Relaxed surfaces of Nb2SiC (P63/mmc)

Miller indices refer to the conventional cell with roughly a = 3.2 Å, c = 12.5 Å. A slab's termination, or an adsorbate's site, needn't be the most stable one. Unless it was free, the lattice is the bulk crystal's, which may come from another functional.

A (10-10) slab (8 C, 16 Nb and 8 Si atoms), relaxed in r2SCAN:
32
Lattice="3.229 0 0 0 12.3331 0 0 0 26.8976" pbc="T T F"
Si 1.614 3.083 7.44
Nb 0 1.279 8.468
Nb 0 4.888 8.468
C 1.614 0.017 9.221
C 1.614 6.15 9.221
Si 0 3.083 10.233
Nb 0 7.269 10.22
Nb 0 11.231 10.22
Si 1.614 9.25 10.971
Nb 1.614 1.245 11.166
Nb 1.614 4.922 11.166
C 0 0.008 12.047
C 0 6.158 12.047
Si 1.614 3.083 13.034
Nb 1.614 7.366 12.98
Nb 1.614 11.134 12.98
Nb 0 1.199 13.918
Nb 0 4.967 13.918
Si 0 9.25 13.863
C 1.614 6.175 14.85
C 1.614 12.325 14.85
Nb 0 7.412 15.732
Nb 0 11.088 15.732
Si 0 3.083 15.927
Nb 1.614 1.102 16.678
Nb 1.614 5.064 16.678
Si 1.614 9.25 16.665
C 0 6.183 17.676
C 0 12.317 17.676
Nb 1.614 7.445 18.429
Nb 1.614 11.054 18.429
Si 0 9.25 19.458

A (20-21) slab (16 C, 32 Nb and 16 Si atoms), relaxed in r2SCAN with the first 28 atoms held:
64
Lattice="3.229 0 0 1.6145 24.8242 0 0 0 27.7656" pbc="T T F"
Nb 1.614 16.669 11.558
Si 1.614 2.329 11.808
C 3.229 11.625 11.924
Si 1.614 20.921 12.04
Nb 1.614 6.581 12.29
Nb 3.229 0.348 12.522
C 3.229 17.752 12.619
Nb 1.614 10.331 12.716
Nb 3.229 4.099 12.947
Si 1.614 14.583 13.198
C 3.229 23.879 13.313
Si 3.229 8.351 13.429
Nb 1.614 18.835 13.68
Nb 3.229 12.603 13.911
C 1.614 5.182 14.008
Nb 1.614 22.586 14.105
Nb 3.229 16.354 14.336
Si 3.229 2.014 14.587
C 1.614 11.31 14.703
Si 3.229 20.606 14.818
Nb 3.229 6.266 15.069
Nb 1.614 0.033 15.301
C 1.614 17.437 15.397
Nb 3.229 10.016 15.494
Nb 1.614 3.784 15.726
Si 3.229 14.268 15.976
C 1.614 23.564 16.092
Si 1.614 8.036 16.208
Nb 3.229 4.731 7.581
Si 1.614 15.238 7.73
C 1.614 5.805 8.418
Nb 3.229 13.304 8.503
Si 3.229 2.511 8.716
Nb 3.229 16.945 8.915
C 1.614 11.963 9.097
Nb 3.229 6.794 9.55
C 1.614 18.126 9.802
Nb 1.614 0.693 9.911
Nb 3.229 10.744 9.975
Nb 1.614 4.339 10.194
Si 3.229 14.917 10.443
Si 1.614 8.698 10.514
C 1.614 24.168 10.464
Nb 3.229 19.102 10.947
C 3.229 5.468 11.227
Nb 1.614 12.961 11.171
Nb 3.229 22.957 11.358
Nb 3.229 18.556 16.422
Nb 1.614 12.25 16.636
C 3.229 4.829 16.817
Nb 3.229 22.234 16.841
Nb 1.614 16.102 17.064
Si 1.614 1.723 17.498
C 3.229 11.052 17.534
Si 1.614 20.291 17.561
Nb 1.614 5.985 17.7
Nb 1.614 24.475 18.033
Nb 1.614 9.704 18.121
C 3.229 17.089 18.193
Si 3.229 7.744 18.835
C 3.229 23.251 18.896
Nb 1.614 18.264 19.082
Nb 1.614 21.905 19.498
Si 3.229 19.968 20.27

A (10-11) slab (8 C, 16 Nb and 8 Si atoms), relaxed in r2SCAN with the first 13 atoms held:
32
Lattice="3.229 0 0 1.6145 12.6462 0 0 0 26.6349" pbc="T T F"
C 1.614 11.409 11.253
Nb 1.614 3.817 11.444
Nb 3.229 10.037 11.898
Si 1.614 7.99 12.39
C 3.229 4.777 12.617
Si 1.614 1.564 12.844
Nb 1.614 12.164 13.336
Nb 1.614 5.737 13.791
C 3.229 10.791 13.981
Nb 3.229 3.199 14.171
Nb 1.614 9.419 14.625
Si 3.229 7.372 15.117
C 1.614 4.159 15.344
Si 1.614 2.782 7.502
Nb 3.229 0.774 8.051
C 3.229 12.02 8.497
Nb 3.229 4.375 8.845
Nb 1.614 10.714 9.222
Si 3.229 8.603 9.514
C 1.614 5.433 9.844
Si 3.229 2.189 10.138
Nb 1.614 0.165 10.653
Nb 3.229 6.367 11.021
Si 3.229 0.903 15.709
Nb 3.229 11.458 16.042
Nb 3.229 5.184 16.496
C 1.614 10.156 16.8
Nb 1.614 2.67 16.874
Nb 3.229 8.765 17.191
C 3.229 3.533 18.106
Si 1.614 6.826 18.169
Nb 1.614 4.501 19.059

A (10-12) slab (10 C, 20 Nb and 10 Si atoms), relaxed in r2SCAN:
40
Lattice="3.229 0 0 0 13.542 0 0 0 27.6527" pbc="T T F"
Nb 0 3.718 7.54
Si 0 1.257 7.952
Nb 1.614 12.713 8.602
C 1.614 4.449 8.674
C 0 11.261 8.742
Si 0 7.672 9.04
Nb 1.614 9.828 9.18
Nb 1.614 2.534 9.94
Nb 0 5.139 10.02
Si 1.614 0.121 10.892
Nb 0 11.561 11.037
C 0 3.254 11.244
C 1.614 10.065 11.315
Si 1.614 6.488 11.652
Nb 0 8.576 11.65
Nb 0 1.425 12.508
Nb 1.614 3.978 12.574
Nb 1.614 10.394 13.488
Si 0 12.499 13.471
C 1.614 2.151 13.826
C 0 8.922 13.826
Si 0 5.346 14.182
Nb 1.614 7.451 14.165
Nb 1.614 0.325 15.079
Nb 0 2.878 15.145
Nb 0 9.269 16.003
Si 1.614 11.357 16
C 1.614 7.779 16.338
C 0 1.049 16.409
Nb 0 6.284 16.616
Si 1.614 4.182 16.76
Nb 0 12.706 17.633
Nb 1.614 1.769 17.713
Nb 1.614 8.017 18.472
Si 0 10.173 18.613
C 0 6.584 18.911
C 1.614 13.395 18.978
Nb 1.614 5.132 19.051
Si 0 3.046 19.701
Nb 0 0.585 20.112
